Relaxed crystal structures

Pb3TiO5 (P21/m), relaxed in r2SCAN:
{"group": "P2_1/m", "cell": {"a": 4.81, "b": 3.813, "c": 16.23, "beta": 90.16}, "sites": [["Pb", "2e", 0.2365, 0.25, 0.0657], ["Pb", "2e", 0.2557, 0.25, 0.5668], ["Pb", "2e", 0.2589, 0.25, 0.8027], ["Ti", "2e", 0.1573, 0.25, 0.3157], ["O", "2e", 0.0255, 0.25, 0.9349], ["O", "2e", 0.0296, 0.25, 0.2006], ["O", "2e", 0.0315, 0.25, 0.4299], ["O", "2e", 0.517, 0.25, 0.3163], ["O", "2e", 0.9643, 0.25, 0.6847]]}

PbCuAsO4 (P-1), relaxed in r2SCAN:
{"group": "P-1", "cell": {"a": 4.865, "b": 5.847, "c": 7.996, "alpha": 78.23, "beta": 74.97, "gamma": 84.06}, "sites": [["Pb", "2i", 0.0645, 0.2917, 0.3203], ["Cu", "2i", 0.377, 0.809, 0.9945], ["As", "2i", 0.4231, 0.2007, 0.6853], ["O", "2i", 0.2249, 0.3727, 0.5604], ["O", "2i", 0.2354, 0.9664, 0.8088], ["O", "2i", 0.2702, 0.9059, 0.4368], ["O", "2i", 0.4907, 0.3672, 0.8213]]}

Pb6(BAs4O16)(AsO4) (P-4), relaxed in r2SCAN:
{"group": "P-4", "cell": {"a": 7.226, "c": 9.739}, "sites": [["Pb", "2g", 0, 0.5, 0.5313], ["Pb", "4h", 0.3353, 0.277, 0.8242], ["B", "1a", 0, 0, 0], ["As", "1d", 0.5, 0.5, 0.5], ["As", "4h", 0.226, 0.1975, 0.1979], ["O", "4h", 0.1397, 0.3572, 0.303], ["O", "4h", -0.005, 0.7186, 0.7276], ["O", "4h", 0.0457, 0.1647, 0.0811], ["O", "4h", 0.4187, 0.6735, 0.3999], ["O", "4h", 0.3998, 0.2931, 0.1051]]}

Pb2Pa2O7 (Cmmm), relaxed in r2SCAN:
{"group": "Cmmm", "cell": {"a": 7.245, "b": 8.267, "c": 5.686}, "sites": [["Pb", "4g", 0.2512, 0, 0], ["Pa", "4j", 0, 0.232, 0.5], ["O", "2c", 0.5, 0, 0.5], ["O", "4k", 0, 0, 0.2648], ["O", "8m", 0.25, 0.25, 0.2734]]}

Pb2Pa2O7 (Fd-3m), relaxed in r2SCAN:
{"group": "Fd-3m", "origin": 2, "cell": {"a": 11.432}, "sites": [["Pb", "16d", 0.5, 0.5, 0.5], ["Pa", "16c", 0, 0, 0], ["O", "48f", 0.32, 0.125, 0.125], ["O", "8b", 0.375, 0.375, 0.375]]}

Pb2Pa2O7 (Cc), relaxed in r2SCAN:
{"group": "Cc", "cell": {"a": 11.522, "b": 11.499, "c": 8.139, "beta": 134.61}, "sites": [["Pb", "4a", 0, 0.0145, 0], ["Pb", "4a", 0.2439, 0.2767, 0.9615], ["Pa", "4a", 0.0131, 0.4994, 0.4924], ["Pa", "4a", 0.2647, 0.2491, 0.4933], ["O", "4a", 0.0142, 0.1824, 0.2301], ["O", "4a", 0.025, 0.4289, 0.7547], ["O", "4a", 0.2005, 0.3687, 0.6286], ["O", "4a", 0.2116, 0.3773, 0.2465], ["O", "4a", 0.3265, 0.1227, 0.3699], ["O", "4a", 0.3282, 0.1263, 0.7462], ["O", "4a", 0.4284, 0.4054, 0.1507]]}

Pb20O19 (P-4), no spin, relaxed in r2SCAN:
{"group": "P-4", "cell": {"a": 8.913, "c": 10.532}, "sites": [["Pb", "4h", 0.0974, 0.194, 0.1105], ["Pb", "4h", 0.3014, 0.6002, 0.1133], ["Pb", "2g", 0, 0.5, 0.8889], ["Pb", "4h", 0.0989, 0.2007, 0.6126], ["Pb", "4h", 0.3, 0.6016, 0.6125], ["Pb", "2g", 0, 0.5, 0.386], ["O", "1b", 0, 0, 0.5], ["O", "1c", 0.5, 0.5, 0], ["O", "1d", 0.5, 0.5, 0.5], ["O", "4h", 0.3986, 0.8009, -0.003], ["O", "4h", 0.3008, 0.1008, -0.001], ["O", "4h", 0.4008, 0.801, 0.4994], ["O", "4h", 0.2995, 0.1006, 0.5014]]}

PbO (P4/nmm), no spin, relaxed in r2SCAN:
{"group": "P4/nmm", "origin": 1, "cell": {"a": 3.987, "c": 5.334}, "sites": [["Pb", "2c", 0, 0.5, 0.2227], ["O", "2a", 0, 0, 0]]}
